Relaxed surfaces of PaO6H7 (P-1)

Miller indices refer to the conventional cell with roughly a = 3.9 Å, b = 6.7 Å, c = 10.8 Å, alpha = 102.3°, beta = 90.0°, gamma = 90.0°. A slab's termination, or an adsorbate's site, needn't be the most stable one. Unless it was free, the lattice is the bulk crystal's, which may come from another functional.

A (001) slab (28 H, 24 O and 4 Pa atoms), relaxed in r2SCAN+rVV10:
56
Lattice="3.8086 0 0 0.0065 6.6038 0 0 0 34.9238" pbc="T T F"
H 2.861 0.147 7.748
O 0.617 3.8 8.626
O 2.739 0.357 8.676
H 3.622 3.368 8.972
H 0.64 4.633 9.166
H 3.498 6.525 9.213
H 2.508 1.746 9.511
H 1.625 3.075 9.478
H 1.511 6.33 9.679
O 2.369 2.595 9.998
O 0.721 5.952 10.119
O 2.539 0.464 11.784
O 0.62 3.704 11.842
Pa 0.648 5.946 12.369
Pa 2.51 2.627 12.467
O 0.615 1.498 13.045
O 2.542 4.874 13.003
O 2.428 2.636 14.711
O 0.788 5.971 14.841
H 1.665 2.221 15.175
H 0.66 0.238 15.344
H 1.546 5.499 15.305
H 3.516 1.981 15.638
H 2.565 3.885 15.623
H 3.409 5.183 15.766
O 0.464 1.537 16.121
O 2.629 4.735 16.165
H 0.304 1.561 17.096
H 2.467 4.674 17.828
O 0.141 1.5 18.759
O 2.307 4.698 18.803
H 3.171 1.051 19.158
H 0.206 2.349 19.301
H 3.064 4.253 19.286
H 1.224 0.736 19.619
H 2.111 5.997 19.58
H 1.106 4.013 19.749
O 1.983 0.264 20.083
O 0.343 3.598 20.213
O 0.228 1.361 21.921
O 2.156 4.736 21.878
Pa 0.261 3.608 22.457
Pa 2.122 0.289 22.555
O 2.151 2.531 23.082
O 0.232 5.77 23.14
O 2.05 0.283 24.805
O 0.402 3.639 24.926
H 1.266 6.509 25.245
H 1.146 3.159 25.446
H 0.263 4.489 25.413
H 3.087 6.313 25.711
H 2.13 1.602 25.757
H 2.958 2.867 25.952
O 0.032 5.878 26.248
O 2.154 2.434 26.298
H 3.718 6.087 27.176

A (100) slab (42 H, 36 O and 6 Pa atoms), relaxed in r2SCAN+rVV10:
84
Lattice="6.6038 0 0 -2.3246 10.0796 0 0 0 27.0476" pbc="T T F"
H 3.829 2.029 7.541
H 3.743 7.664 7.506
O 4.611 1.786 8.047
O 2.976 7.925 8.027
H -0.311 3.016 8.087
H 1.297 6.764 8.053
O 0.388 3.583 8.449
H 0.553 5.385 8.36
O 0.474 6.361 8.373
O 0.618 9.33 8.998
Pa 2.647 9.899 9.038
O 0.381 0.452 9.055
H 0.8 3.042 9.143
H 4.364 3.06 9.443
H 3.206 6.651 9.376
H -0.145 7.055 9.625
H 3.919 4.433 10.119
O 3.582 6.18 10.15
O 4.03 3.468 10.267
H 4.457 6.625 10.25
O -0.632 7.42 10.438
H 2.625 2.715 10.539
Pa -0.647 9.891 10.648
O 1.744 2.263 10.685
O 3.935 0.576 10.829
O 3.689 9.11 10.855
H -0.306 6.878 11.222
H 1.287 2.76 11.432
H 2.917 6.993 11.564
H 4.61 2.499 11.795
H 1.613 6.876 12.441
O 2.515 7.323 12.405
O 0.238 6.121 12.471
O 0.437 9.181 12.521
O 0.61 0.428 12.602
O 4.999 2.128 12.608
H -0.298 2.973 12.614
O 0.558 3.509 12.628
H 0.304 5.137 12.581
Pa 2.64 9.904 12.643
H -0.164 6.555 13.29
H 1.03 3.126 13.404
H 3.264 6.427 13.643
H 4.458 2.999 13.757
O 3.736 6.044 14.419
H 4.592 6.581 14.434
O -0.705 7.425 14.439
O 3.684 9.126 14.445
Pa -0.671 9.729 14.405
O 3.857 0.373 14.527
H 3.99 4.416 14.467
O 1.779 2.231 14.642
H 2.681 2.677 14.606
O 4.056 3.433 14.577
H -0.316 7.054 15.252
H 1.378 2.561 15.483
H 3.008 6.793 15.616
H 4.6 2.675 15.826
O 0.605 0.444 16.192
O 0.359 8.977 16.218
O 2.55 7.29 16.362
Pa 2.617 9.742 16.4
H 1.669 6.839 16.508
O 4.926 2.134 16.609
H -0.163 2.928 16.797
O 0.264 6.086 16.781
O 0.712 3.374 16.897
H 0.375 5.121 16.929
H 4.439 2.498 17.422
H -0.07 6.493 17.605
H 1.088 2.903 17.671
H 3.494 6.511 17.905
O 3.913 9.102 17.993
Pa -0.678 9.734 18.01
O 3.676 0.223 18.05
O 3.906 5.971 18.598
O 3.82 3.192 18.675
H 3.741 4.168 18.687
O 1.318 1.629 19.021
H 2.997 2.789 18.994
H 4.605 6.538 18.96
O -0.317 7.767 19
H 0.551 1.89 19.541
H 0.465 7.525 19.506

A (001) slab (42 H, 36 O and 6 Pa atoms), relaxed in r2SCAN+rVV10 with the first 30 atoms held:
84
Lattice="3.8086 0 0 0.0065 6.6038 0 0 0 44.9974" pbc="T T F"
H 0.3 1.549 17.1
H 2.47 4.686 17.824
O 0.159 1.496 18.756
O 2.32 4.71 18.802
H 3.189 1.049 19.163
H 0.224 2.352 19.29
H 3.079 4.26 19.28
H 1.244 0.744 19.618
H 2.131 6.005 19.583
H 1.124 4.02 19.729
O 2.005 0.276 20.084
O 0.361 3.6 20.193
O 0.248 1.368 21.919
O 2.175 4.744 21.864
Pa 0.28 3.615 22.438
Pa 2.141 0.295 22.559
O 2.173 2.543 23.078
O 0.252 5.771 23.134
O 2.059 0.31 24.804
O 0.415 3.635 24.913
H 1.303 6.494 25.268
H 1.176 3.166 25.38
H 0.296 4.509 25.415
H 2.196 1.558 25.707
H 3.156 6.254 25.718
H 3.04 2.861 25.834
O 2.261 2.414 26.241
O 0.107 5.804 26.195
H 3.765 5.828 27.174
H 2.12 2.361 27.897
H 2.857 0.132 7.751
O 0.592 3.791 8.632
O 2.732 0.347 8.678
H 3.597 3.359 8.979
H 0.619 4.623 9.174
H 3.49 6.518 9.218
H 2.49 1.736 9.509
H 1.602 3.064 9.481
H 1.503 6.319 9.682
O 2.346 2.582 9.999
O 0.713 5.945 10.125
O 2.529 0.457 11.789
O 0.609 3.695 11.845
Pa 0.638 5.938 12.374
Pa 2.499 2.618 12.469
O 0.605 1.49 13.05
O 2.532 4.866 13.007
O 2.417 2.629 14.715
O 0.778 5.962 14.845
H 1.653 2.212 15.175
H 0.649 0.231 15.349
H 1.538 5.491 15.309
H 3.504 1.971 15.643
H 2.555 3.877 15.625
H 3.401 5.177 15.76
O 0.452 1.525 16.123
O 2.623 4.728 16.164
O 3.613 5.786 28.834
O 1.968 2.386 28.874
H 2.835 5.337 29.237
H 3.674 0.034 29.372
H 2.725 1.939 29.354
H 1.771 3.679 29.649
H 0.889 5.023 29.689
H 0.768 1.699 29.823
O 1.649 4.552 30.152
O 0.004 1.281 30.282
O 1.816 2.42 31.948
O 3.703 5.648 31.99
Pa 3.73 1.292 32.528
Pa 1.789 4.576 32.623
O 1.812 0.215 33.153
O 3.7 3.453 33.208
O 1.714 4.569 34.873
O 0.074 1.328 34.998
H 0.924 4.195 35.315
H 0.819 0.846 35.517
H 3.738 2.174 35.489
H 2.745 3.997 35.78
H 1.808 5.891 35.824
H 2.632 0.552 36.018
O 3.497 3.563 36.319
O 1.829 0.119 36.366
H 3.372 3.778 37.246
